Relaxed structures from a DFT study of interstitial C at the Σ3 (112)[1-10] symmetric tilt grain boundary in CsCl-type RhAl

They can include metastable forms and reference structures, such as a clean host or a free molecule. Learned potentials proposed many of the starting structures, and made any amorphous part.

A periodic cell (Al96CRh96), relaxed in r2SCAN with the first 24 atoms held:
193
Lattice="8.4246 5.159 0 -8.4246 5.159 0 0 0 29.5467" pbc="T T T"
Rh -2.107 2.631 0
Rh 2.106 2.631 0
Al -6.319 5.204 0
Al -2.106 5.204 0
Al 2.106 5.204 0
Al 6.318 5.204 0
Rh -2.106 7.79 0
Rh 2.106 7.79 0
Al 0 1.769 1.339
Al -4.212 6.928 1.339
Al 0 6.928 1.339
Al 4.212 6.928 1.339
Rh -4.213 4.329 1.374
Rh 0 4.329 1.374
Rh 4.213 4.329 1.374
Rh 0 9.488 1.374
Al 0 1.769 28.207
Rh -4.213 4.329 28.173
Rh 0 4.329 28.173
Rh 4.213 4.329 28.173
Al -4.212 6.928 28.207
Al 0 6.928 28.207
Al 4.212 6.928 28.207
Rh 0 9.488 28.173
Al -2.105 3.462 2.477
Al 2.107 3.462 2.478
Rh -6.317 6.056 2.506
Rh -2.105 6.055 2.507
Rh 2.107 6.055 2.507
Rh 6.319 6.056 2.507
Al -2.105 8.621 2.477
Al 2.107 8.621 2.477
Al 0.002 0.021 3.722
Al -4.21 5.18 3.722
Al 0.002 5.179 3.723
Al 4.214 5.18 3.722
Rh -4.21 2.594 3.771
Rh 0.002 2.594 3.771
Rh 4.214 2.594 3.771
Rh 0.002 7.752 3.77
Al -2.103 1.731 4.938
Al 2.109 1.731 4.938
Rh -6.315 4.315 4.946
Rh -2.103 4.315 4.948
Rh 2.109 4.315 4.948
Rh 6.321 4.316 4.946
Al -2.103 6.89 4.937
Al 2.109 6.89 4.937
Rh 0.004 0.866 6.168
Al -4.208 3.453 6.166
Al 0.004 3.452 6.167
Al 4.216 3.453 6.166
Rh -4.208 6.026 6.167
Rh 0.004 6.022 6.17
Rh 4.217 6.026 6.167
Al 0.004 8.611 6.162
Rh -2.1 2.588 7.377
Rh 2.111 2.588 7.378
Al -6.312 5.167 7.374
Al -2.101 5.167 7.376
Al 2.111 5.167 7.376
Al 6.323 5.167 7.374
Rh -2.1 7.747 7.372
Rh 2.111 7.747 7.373
Al 0.007 1.722 8.589
Rh -4.207 4.309 8.585
Rh 0.006 4.301 8.595
Rh 4.22 4.309 8.585
Al -4.205 6.882 8.585
Al 0.006 6.879 8.585
Al 4.219 6.882 8.585
Rh 0.007 9.464 8.581
Al -2.1 3.443 9.817
Al 2.115 3.444 9.818
Rh -6.313 6.02 9.805
Rh -2.1 6.02 9.8
Rh 2.115 6.02 9.8
Rh 6.329 6.019 9.805
Al -2.099 8.6 9.81
Al 2.114 8.6 9.811
Rh -4.207 2.578 10.982
Rh 0.009 2.57 11.014
Al -4.21 5.152 11.029
Al 0.008 5.167 11.021
Al 4.227 5.153 11.028
Rh -4.2 7.738 10.982
Rh 0.009 7.737 10.982
Al 0.009 10.306 11.006
Rh -6.32 4.267 12.242
Rh -2.109 4.278 12.247
Rh 2.128 4.28 12.246
Rh 6.339 4.266 12.242
Al -2.116 1.708 12.272
Al 2.135 1.708 12.273
Al -2.096 6.867 12.276
Al 2.115 6.868 12.276
Al 0.011 3.563 13.34
Rh 0.008 0.829 13.405
Al -4.226 3.403 13.419
Al 4.247 3.402 13.419
Rh -4.186 5.989 13.382
Rh 0.011 6.023 13.39
Rh 4.208 5.989 13.383
Al 0.01 8.562 13.434
C 0.008 2.277 14.773
Rh -2.297 2.489 14.774
Rh 2.32 2.493 14.773
Al -6.246 5.078 14.773
Al -2.12 5.126 14.773
Al 2.141 5.127 14.773
Al 6.268 5.076 14.773
Rh -2.074 7.698 14.773
Rh 2.099 7.699 14.773
Rh 0.006 0.83 16.142
Al -4.227 3.403 16.128
Al 4.246 3.403 16.127
Al 0.01 8.563 16.113
Al 0.011 3.563 16.206
Rh -4.187 5.99 16.165
Rh 0.01 6.024 16.157
Rh 4.207 5.99 16.165
Al -2.117 1.708 17.275
Al 2.134 1.708 17.273
Rh -6.32 4.267 17.305
Rh -2.109 4.278 17.3
Rh 2.128 4.28 17.3
Rh 6.338 4.266 17.305
Al -2.096 6.867 17.27
Al 2.114 6.868 17.27
Rh 0.009 2.57 18.533
Al -4.21 5.152 18.517
Al 0.008 5.167 18.526
Al 4.227 5.152 18.518
Al 0.008 10.306 18.541
Rh -4.207 2.578 18.565
Rh -4.2 7.737 18.565
Rh 0.008 7.737 18.565
Al -2.1 3.443 19.729
Al 2.115 3.444 19.729
Rh -6.314 6.02 19.741
Rh -2.101 6.02 19.747
Rh 2.115 6.02 19.747
Rh 6.328 6.019 19.742
Al -2.099 8.6 19.737
Al 2.114 8.6 19.736
Al 0.006 1.722 20.958
Rh -4.208 4.309 20.962
Rh 0.006 4.301 20.952
Rh 4.22 4.309 20.962
Al -4.206 6.882 20.962
Al 0.006 6.878 20.962
Al 4.218 6.882 20.962
Rh 0.006 9.464 20.966
Rh -2.101 2.588 22.169
Rh 2.111 2.587 22.169
Al -6.313 5.167 22.173
Al -2.101 5.166 22.17
Al 2.111 5.166 22.17
Al 6.323 5.167 22.173
Rh -2.101 7.747 22.174
Rh 2.111 7.747 22.174
Rh 0.004 0.866 23.378
Al -4.208 3.453 23.381
Al 0.004 3.452 23.379
Al 4.216 3.453 23.381
Rh -4.208 6.026 23.38
Rh 0.004 6.022 23.377
Rh 4.216 6.026 23.38
Al 0.004 8.611 23.384
Al -2.103 1.731 24.609
Al 2.109 1.731 24.609
Rh -6.315 4.315 24.6
Rh -2.103 4.314 24.598
Rh 2.109 4.314 24.598
Rh 6.321 4.315 24.6
Al -2.103 6.889 24.609
Al 2.109 6.889 24.609
Al 0.002 0.021 25.825
Rh -4.211 2.595 25.776
Rh 0.002 2.594 25.775
Rh 4.214 2.594 25.776
Al -4.21 5.179 25.825
Al 0.002 5.179 25.824
Al 4.214 5.18 25.825
Rh 0.002 7.752 25.776
Rh -6.317 6.056 27.04
Rh -2.105 6.055 27.039
Rh 2.107 6.055 27.04
Rh 6.319 6.056 27.04
Al -2.105 3.462 27.069
Al 2.107 3.462 27.069
Al -2.105 8.621 27.07
Al 2.107 8.621 27.07

A periodic cell (Al96CRh96), relaxed in r2SCAN with the first 24 atoms held:
193
Lattice="8.4246 5.159 0 -8.4246 5.159 0 0 0 29.5467" pbc="T T T"
Rh -2.107 2.631 0
Rh 2.106 2.631 0
Al -6.319 5.204 0
Al -2.106 5.204 0
Al 2.106 5.204 0
Al 6.318 5.204 0
Rh -2.106 7.79 0
Rh 2.106 7.79 0
Al 0 1.769 1.339
Al -4.212 6.928 1.339
Al 0 6.928 1.339
Al 4.212 6.928 1.339
Rh -4.213 4.329 1.374
Rh 0 4.329 1.374
Rh 4.213 4.329 1.374
Rh 0 9.488 1.374
Al 0 1.769 28.207
Rh -4.213 4.329 28.173
Rh 0 4.329 28.173
Rh 4.213 4.329 28.173
Al -4.212 6.928 28.207
Al 0 6.928 28.207
Al 4.212 6.928 28.207
Rh 0 9.488 28.173
Al -2.106 3.461 2.478
Al 2.107 3.461 2.477
Rh -6.317 6.054 2.507
Rh -2.105 6.054 2.507
Rh 2.107 6.054 2.507
Rh 6.319 6.055 2.507
Al -2.105 8.62 2.477
Al 2.107 8.62 2.478
Al 0.002 0.019 3.723
Al -4.211 5.178 3.723
Al 0.002 5.178 3.722
Al 4.215 5.178 3.722
Rh -4.21 2.592 3.771
Rh 0.002 2.592 3.77
Rh 4.214 2.592 3.771
Rh 0.002 7.751 3.77
Al -2.103 1.728 4.938
Al 2.109 1.728 4.938
Rh -6.316 4.312 4.947
Rh -2.104 4.312 4.948
Rh 2.11 4.312 4.948
Rh 6.321 4.312 4.947
Al -2.103 6.887 4.938
Al 2.109 6.887 4.938
Rh 0.004 0.863 6.168
Al -4.208 3.449 6.167
Al 0.004 3.448 6.163
Al 4.217 3.449 6.167
Rh -4.209 6.021 6.167
Rh 0.004 6.021 6.167
Rh 4.218 6.021 6.168
Al 0.004 8.608 6.165
Rh -2.101 2.582 7.376
Rh 2.111 2.582 7.376
Al -6.313 5.163 7.378
Al -2.102 5.162 7.374
Al 2.113 5.162 7.374
Al 6.324 5.162 7.377
Rh -2.101 7.742 7.373
Rh 2.112 7.742 7.374
Al 0.006 1.715 8.59
Rh -4.207 4.301 8.586
Rh 0.006 4.298 8.579
Rh 4.219 4.302 8.586
Al -4.207 6.874 8.587
Al 0.006 6.879 8.584
Al 4.22 6.874 8.587
Rh 0.007 9.464 8.582
Al -2.097 3.437 9.816
Al 2.112 3.437 9.815
Rh -6.311 6.013 9.81
Rh -2.1 6.013 9.797
Rh 2.114 6.012 9.797
Rh 6.326 6.013 9.81
Al -2.1 8.598 9.813
Al 2.115 8.598 9.813
Rh 0.009 2.57 10.993
Al -4.199 5.142 11.033
Al 0.007 5.146 10.997
Al 4.216 5.143 11.032
Rh -4.207 7.73 10.983
Rh 4.223 7.729 10.982
Rh 0.008 7.75 10.973
Al 0.008 10.307 11.031
Rh -6.303 4.268 12.25
Rh -2.087 4.27 12.242
Rh 2.105 4.27 12.242
Al -2.103 1.699 12.287
Al 2.121 1.698 12.288
Rh 6.321 4.268 12.25
Al -2.116 6.873 12.261
Al 2.135 6.874 12.261
Rh 0.011 6.051 13.295
Rh 0.009 0.815 13.389
Al 0.008 3.295 13.439
Al -4.208 3.387 13.424
Al 4.226 3.387 13.424
Rh -4.19 5.979 13.384
Rh 4.209 5.978 13.384
Al 0.009 8.563 13.418
Rh -2.22 2.454 14.773
Rh 2.237 2.454 14.773
C 0.011 4.764 14.774
Al -6.305 5.096 14.773
Al -2.185 5.078 14.774
Al 2.205 5.077 14.773
Al 6.326 5.096 14.773
Rh -2.108 7.696 14.774
Rh 2.129 7.694 14.773
Al 0.008 3.295 16.108
Al -4.208 3.388 16.123
Al 4.226 3.387 16.122
Al 0.009 8.563 16.128
Rh 0.009 0.815 16.158
Rh -4.19 5.981 16.163
Rh 4.208 5.979 16.163
Rh 0.01 6.051 16.252
Al -2.104 1.699 17.259
Al 2.121 1.698 17.259
Rh -6.304 4.268 17.297
Rh -2.088 4.27 17.305
Rh 2.105 4.27 17.305
Rh 6.321 4.269 17.297
Al -2.117 6.874 17.286
Al 2.135 6.874 17.286
Al -4.2 5.143 18.514
Al 0.007 5.147 18.55
Al 4.215 5.143 18.514
Al 0.008 10.307 18.516
Rh 0.008 2.571 18.553
Rh -4.207 7.73 18.564
Rh 4.223 7.729 18.565
Rh 0.007 7.751 18.574
Al -2.097 3.437 19.731
Al 2.111 3.437 19.732
Rh -6.311 6.014 19.736
Rh 6.326 6.014 19.736
Al -2.1 8.598 19.734
Al 2.115 8.598 19.733
Rh -2.1 6.014 19.75
Rh 2.113 6.013 19.75
Al 0.006 1.716 20.957
Rh -4.207 4.302 20.961
Rh 0.005 4.299 20.968
Rh 4.219 4.302 20.961
Al -4.207 6.875 20.96
Al 0.006 6.88 20.962
Al 4.22 6.875 20.959
Rh 0.006 9.465 20.964
Rh -2.101 2.582 22.17
Rh 2.111 2.583 22.17
Al -6.313 5.163 22.169
Al -2.103 5.162 22.173
Al 2.112 5.162 22.172
Al 6.324 5.162 22.169
Rh -2.102 7.742 22.173
Rh 2.112 7.742 22.173
Rh 0.004 0.863 23.378
Al -4.208 3.449 23.38
Al 0.004 3.448 23.384
Al 4.216 3.449 23.38
Rh -4.21 6.021 23.38
Rh 0.004 6.021 23.38
Rh 4.217 6.021 23.379
Al 0.004 8.609 23.381
Al -2.103 1.728 24.609
Al 2.109 1.728 24.609
Rh -6.316 4.312 24.599
Rh -2.104 4.312 24.599
Rh 2.11 4.312 24.599
Rh 6.321 4.312 24.599
Al -2.104 6.887 24.609
Al 2.109 6.887 24.609
Al 0.002 0.019 25.824
Rh -4.21 2.592 25.775
Rh 0.002 2.592 25.776
Rh 4.214 2.592 25.776
Al -4.211 5.178 25.824
Al 0.002 5.177 25.825
Al 4.215 5.178 25.824
Rh 0.001 7.751 25.776
Rh -6.317 6.054 27.04
Rh -2.106 6.054 27.039
Rh 2.107 6.055 27.039
Rh 6.319 6.054 27.04
Al -2.105 3.461 27.069
Al 2.107 3.461 27.07
Al -2.105 8.62 27.069
Al 2.107 8.62 27.069

A periodic cell (Al96CRh96), relaxed in r2SCAN with the first 24 atoms held:
193
Lattice="8.4246 5.159 0 -8.4246 5.159 0 0 0 29.5467" pbc="T T T"
Rh -2.107 2.631 0
Rh 2.106 2.631 0
Al -6.319 5.204 0
Al -2.106 5.204 0
Al 2.106 5.204 0
Al 6.318 5.204 0
Rh -2.106 7.79 0
Rh 2.106 7.79 0
Al 0 1.769 1.339
Al -4.212 6.928 1.339
Al 0 6.928 1.339
Al 4.212 6.928 1.339
Rh -4.213 4.329 1.374
Rh 0 4.329 1.374
Rh 4.213 4.329 1.374
Rh 0 9.488 1.374
Al 0 1.769 28.207
Rh -4.213 4.329 28.173
Rh 0 4.329 28.173
Rh 4.213 4.329 28.173
Al -4.212 6.928 28.207
Al 0 6.928 28.207
Al 4.212 6.928 28.207
Rh 0 9.488 28.173
Al -2.106 3.469 2.475
Al 2.107 3.469 2.474
Rh -6.318 6.063 2.502
Rh -2.105 6.062 2.503
Rh 2.107 6.063 2.502
Rh 6.319 6.062 2.503
Al -2.105 8.627 2.475
Al 2.107 8.627 2.473
Al 0.001 0.033 3.717
Al -4.21 5.192 3.717
Al 0.002 5.193 3.719
Al 4.214 5.193 3.719
Rh -4.211 2.607 3.765
Rh 0 2.607 3.766
Rh 4.215 2.606 3.766
Rh 0.002 7.766 3.765
Al -2.105 1.749 4.932
Al 2.109 1.749 4.927
Rh -6.316 4.333 4.937
Rh -2.104 4.333 4.942
Rh 2.109 4.335 4.937
Rh 6.321 4.333 4.942
Al -2.102 6.908 4.932
Al 2.109 6.908 4.933
Rh 0.002 0.888 6.159
Al -4.209 3.474 6.158
Al 0.002 3.478 6.157
Al 4.217 3.478 6.157
Rh -4.206 6.047 6.159
Rh 0.004 6.051 6.159
Rh 4.216 6.051 6.159
Al 0.004 8.633 6.158
Al -6.314 5.188 7.348
Rh -2.105 2.614 7.369
Rh 2.111 2.619 7.352
Al -2.102 5.194 7.369
Al 2.111 5.197 7.365
Al 6.324 5.194 7.37
Rh -2.098 7.773 7.369
Rh 2.111 7.776 7.368
Al 0.001 1.754 8.57
Rh -4.208 4.335 8.578
Rh -0.001 4.344 8.567
Rh 4.224 4.344 8.568
Al -4.201 6.913 8.57
Al 0.008 6.912 8.584
Al 4.216 6.912 8.585
Rh 0.008 9.494 8.577
Al -2.112 3.476 9.809
Al 2.113 3.503 9.768
Rh -6.312 6.044 9.752
Rh -2.098 6.049 9.803
Rh 6.323 6.048 9.803
Rh 2.112 6.059 9.79
Al -2.086 8.636 9.809
Al 2.113 8.634 9.822
Al -0.003 0.02 11.015
Rh -4.207 2.605 10.995
Rh -0.007 2.622 10.958
Rh 4.235 2.623 10.959
Al -4.195 5.179 11.016
Al 0.002 5.185 11.028
Al 4.224 5.186 11.028
Rh 0.011 7.764 10.995
Al 2.115 1.894 12.009
Rh 2.114 4.33 12.233
Al -2.086 1.719 12.29
Rh -6.312 4.27 12.269
Rh -2.096 4.285 12.258
Rh 6.324 4.285 12.258
Al -2.109 6.878 12.29
Al 2.115 6.891 12.294
Rh 0.005 0.797 13.394
Al 0.002 3.411 13.421
Al 4.227 3.411 13.421
Rh -4.198 5.957 13.395
Rh 0.007 5.996 13.396
Rh 4.225 5.995 13.396
Al -4.187 3.368 13.455
Al -0.008 8.527 13.455
C -6.311 6.02 13.577
Rh -2.094 2.523 14.786
Al -2.109 5.104 14.784
Al 2.117 5.068 14.776
Al 6.343 5.104 14.785
Rh 2.118 7.611 14.816
Rh -2.094 7.682 14.787
Rh 2.119 2.528 14.861
Al -6.307 4.898 15.08
Al -4.182 3.332 16.143
Al 0.008 3.342 16.134
Al 4.224 3.343 16.135
Al -0.01 8.492 16.144
Rh 0.005 0.776 16.207
Rh -4.197 5.935 16.208
Rh 0.005 5.94 16.16
Rh 4.226 5.939 16.16
Al -2.1 1.657 17.275
Al 2.115 1.657 17.302
Rh -2.086 4.219 17.309
Rh 2.116 4.225 17.311
Rh 6.316 4.219 17.31
Al -2.093 6.816 17.275
Al 2.115 6.794 17.284
Rh -6.31 4.187 17.389
Al -4.193 5.1 18.54
Al 0.009 5.102 18.52
Al 4.219 5.102 18.521
Al -0.004 10.259 18.54
Rh 0.009 2.531 18.579
Rh -4.205 7.689 18.579
Rh 0.005 7.681 18.578
Rh 4.225 7.681 18.577
Al -2.097 3.397 19.739
Al 2.113 3.396 19.741
Al -2.101 8.556 19.739
Rh -6.312 5.97 19.763
Rh -2.098 5.972 19.752
Rh 2.113 5.968 19.755
Rh 6.324 5.972 19.753
Al 2.113 8.542 19.777
Al 0.006 1.681 20.97
Rh -4.203 4.265 20.977
Rh 0.006 4.267 20.971
Rh 4.218 4.267 20.971
Al -4.206 6.84 20.969
Al 0.005 6.838 20.971
Al 4.22 6.838 20.971
Rh 0.003 9.424 20.977
Rh -2.1 2.553 22.179
Rh 2.111 2.553 22.18
Al -6.314 5.132 22.183
Al -2.1 5.132 22.178
Al 2.111 5.13 22.18
Al 6.322 5.132 22.179
Rh -2.102 7.711 22.179
Rh 2.111 7.708 22.187
Rh 0.004 0.838 23.387
Al -4.207 3.424 23.389
Al 0.004 3.425 23.386
Al 4.216 3.425 23.386
Rh -4.208 5.997 23.387
Rh 0.004 5.997 23.387
Rh 4.216 5.997 23.387
Al 0.002 8.584 23.389
Al -2.103 1.709 24.614
Al 2.109 1.709 24.614
Rh -6.316 4.292 24.606
Rh -2.103 4.293 24.604
Rh 2.109 4.293 24.605
Rh 6.321 4.293 24.604
Al -2.104 6.868 24.614
Al 2.109 6.867 24.618
Al 0.002 0.006 25.827
Rh -4.21 2.579 25.78
Rh 0.002 2.579 25.78
Al -4.21 5.165 25.827
Al 0.002 5.165 25.827
Al 4.214 5.165 25.827
Rh -4.211 7.738 25.78
Rh 0.002 7.738 25.78
Rh -6.318 6.047 27.042
Rh -2.105 6.047 27.042
Rh 2.107 6.047 27.043
Rh 6.319 6.047 27.042
Al -2.105 3.453 27.072
Al 2.107 3.453 27.072
Al -2.105 8.612 27.072
Al 2.107 8.612 27.073

A periodic cell (Al96CRh96), relaxed in r2SCAN with the first 24 atoms held:
193
Lattice="8.4246 5.159 0 -8.4246 5.159 0 0 0 29.5467" pbc="T T T"
Rh -2.107 2.631 0
Rh 2.106 2.631 0
Al -6.319 5.204 0
Al -2.106 5.204 0
Al 2.106 5.204 0
Al 6.318 5.204 0
Rh -2.106 7.79 0
Rh 2.106 7.79 0
Al 0 1.769 1.339
Al -4.212 6.928 1.339
Al 0 6.928 1.339
Al 4.212 6.928 1.339
Rh -4.213 4.329 1.374
Rh 0 4.329 1.374
Rh 4.213 4.329 1.374
Rh 0 9.488 1.374
Al 0 1.769 28.207
Rh -4.213 4.329 28.173
Rh 0 4.329 28.173
Rh 4.213 4.329 28.173
Al -4.212 6.928 28.207
Al 0 6.928 28.207
Al 4.212 6.928 28.207
Rh 0 9.488 28.173
Al -2.106 3.468 2.474
Al 2.107 3.468 2.472
Rh -6.317 6.062 2.5
Rh -2.105 6.062 2.503
Rh 2.107 6.062 2.502
Rh 6.32 6.062 2.502
Al -2.105 8.627 2.474
Al 2.107 8.627 2.474
Al 0.002 0.032 3.717
Al -4.21 5.191 3.717
Al 0.001 5.191 3.716
Al 4.215 5.191 3.716
Rh -4.21 2.606 3.764
Rh 0.001 2.605 3.764
Rh 4.215 2.605 3.764
Rh 0.001 7.765 3.764
Al -2.103 1.747 4.931
Al 2.109 1.743 4.921
Rh -6.316 4.335 4.934
Rh -2.105 4.33 4.939
Rh 2.109 4.331 4.935
Rh 6.323 4.33 4.939
Al -2.104 6.905 4.931
Al 2.109 6.908 4.927
Rh 0.003 0.886 6.159
Al -4.207 3.476 6.158
Al 0 3.472 6.151
Al 4.22 3.472 6.151
Rh -4.207 6.045 6.159
Rh 0.001 6.045 6.153
Rh 4.22 6.045 6.153
Al 0.003 8.635 6.158
Rh 2.111 2.605 7.344
Al 2.111 5.199 7.346
Rh 2.112 7.789 7.341
Rh -2.102 2.609 7.367
Al -6.313 5.191 7.371
Al -2.106 5.191 7.367
Al 6.329 5.191 7.367
Rh -2.1 7.769 7.367
Al 0.01 1.746 8.579
Rh -4.203 4.338 8.583
Rh -0.004 4.331 8.558
Rh 4.228 4.331 8.557
Al -4.21 6.905 8.579
Al 0.003 6.917 8.567
Al 4.222 6.917 8.567
Rh 0.005 9.497 8.582
Al 2.113 3.46 9.708
Rh 2.113 6.094 9.711
Al -2.095 3.472 9.816
Rh -6.311 6.047 9.804
Rh -2.107 6.051 9.797
Rh 6.334 6.05 9.796
Al -2.102 8.632 9.815
Al 2.114 8.639 9.801
Al 0.007 0.031 11.045
Rh -4.196 2.62 10.977
Rh 0.021 2.611 10.98
Rh 4.208 2.613 10.979
Al -4.203 5.19 11.046
Al -0.029 5.211 10.972
Al 4.258 5.213 10.971
Rh 0 7.779 10.977
Rh 2.116 4.412 11.944
Rh -6.31 4.306 12.249
Al 2.115 6.937 12.233
Al -2.096 1.719 12.3
Al 2.115 1.767 12.311
Rh -2.092 4.289 12.256
Rh 6.321 4.29 12.255
Al -2.099 6.878 12.301
Rh 0.039 6.002 13.344
Rh 4.191 6.004 13.345
Rh 0.015 0.842 13.412
Al -4.187 3.394 13.431
Al 0.003 3.414 13.421
Al 4.229 3.413 13.422
Rh -4.209 6.001 13.411
Al -0.009 8.552 13.431
C 2.116 3.683 13.731
Rh -2.029 2.545 14.791
Al -6.309 4.981 14.778
Al -2.084 5.123 14.783
Al 6.316 5.122 14.783
Rh -2.164 7.704 14.792
Rh 2.117 7.67 14.77
Rh 2.113 2.221 14.995
Al 2.114 5.194 14.952
Al -4.184 3.332 16.131
Al -0.012 8.492 16.13
Rh 0.007 0.75 16.197
Al 0.005 3.332 16.174
Al 4.223 3.331 16.173
Rh -4.203 5.907 16.196
Rh 0.004 5.94 16.169
Rh 4.225 5.938 16.169
Al -2.091 1.655 17.272
Rh -6.312 4.196 17.316
Rh -2.093 4.223 17.319
Rh 2.113 4.209 17.344
Rh 6.321 4.223 17.32
Al -2.107 6.814 17.272
Al 2.114 6.811 17.298
Al 2.114 1.619 17.404
Al -4.201 5.09 18.536
Al 0.007 5.105 18.53
Al 4.218 5.105 18.53
Al 0.001 10.25 18.537
Rh 0.002 2.524 18.596
Rh -4.201 7.683 18.596
Rh 0.001 7.685 18.573
Rh 4.225 7.685 18.572
Al -2.102 3.399 19.746
Al 2.112 8.546 19.744
Al -2.098 8.558 19.747
Al 2.112 3.397 19.764
Rh -6.312 5.958 19.782
Rh -2.099 5.973 19.756
Rh 2.112 5.976 19.771
Rh 6.323 5.972 19.757
Al 0.001 1.679 20.981
Rh -4.206 4.264 20.977
Rh 0.004 4.268 20.979
Rh 4.218 4.268 20.979
Al -4.203 6.838 20.981
Al 0.005 6.841 20.972
Al 4.218 6.841 20.972
Rh 0.005 9.423 20.978
Rh -2.102 2.553 22.183
Rh 2.11 2.551 22.189
Al -6.314 5.126 22.196
Al -2.102 5.133 22.181
Al 2.11 5.133 22.186
Al 6.323 5.133 22.181
Rh -2.102 7.712 22.184
Rh 2.111 7.714 22.188
Rh 0.003 0.838 23.392
Al -4.208 3.424 23.391
Al 0.003 3.426 23.39
Al 4.216 3.426 23.391
Rh -4.208 5.997 23.391
Rh 0.004 5.998 23.39
Rh 4.216 5.998 23.39
Al 0.003 8.583 23.392
Al -2.104 1.71 24.617
Al 2.109 1.709 24.62
Rh -6.316 4.294 24.612
Rh -2.104 4.294 24.607
Rh 2.109 4.293 24.609
Rh 6.321 4.294 24.607
Al -2.103 6.869 24.617
Al 2.108 6.868 24.618
Al 0.002 0.006 25.83
Rh -4.211 2.579 25.782
Rh 0.001 2.579 25.782
Al -4.21 5.165 25.83
Al 0.002 5.165 25.829
Al 4.214 5.166 25.829
Rh -4.21 7.739 25.782
Rh 0.001 7.738 25.782
Rh -6.317 6.048 27.045
Rh -2.105 6.047 27.044
Rh 2.107 6.047 27.044
Rh 6.319 6.047 27.044
Al -2.106 3.454 27.073
Al 2.107 3.454 27.074
Al -2.105 8.613 27.073
Al 2.107 8.612 27.075
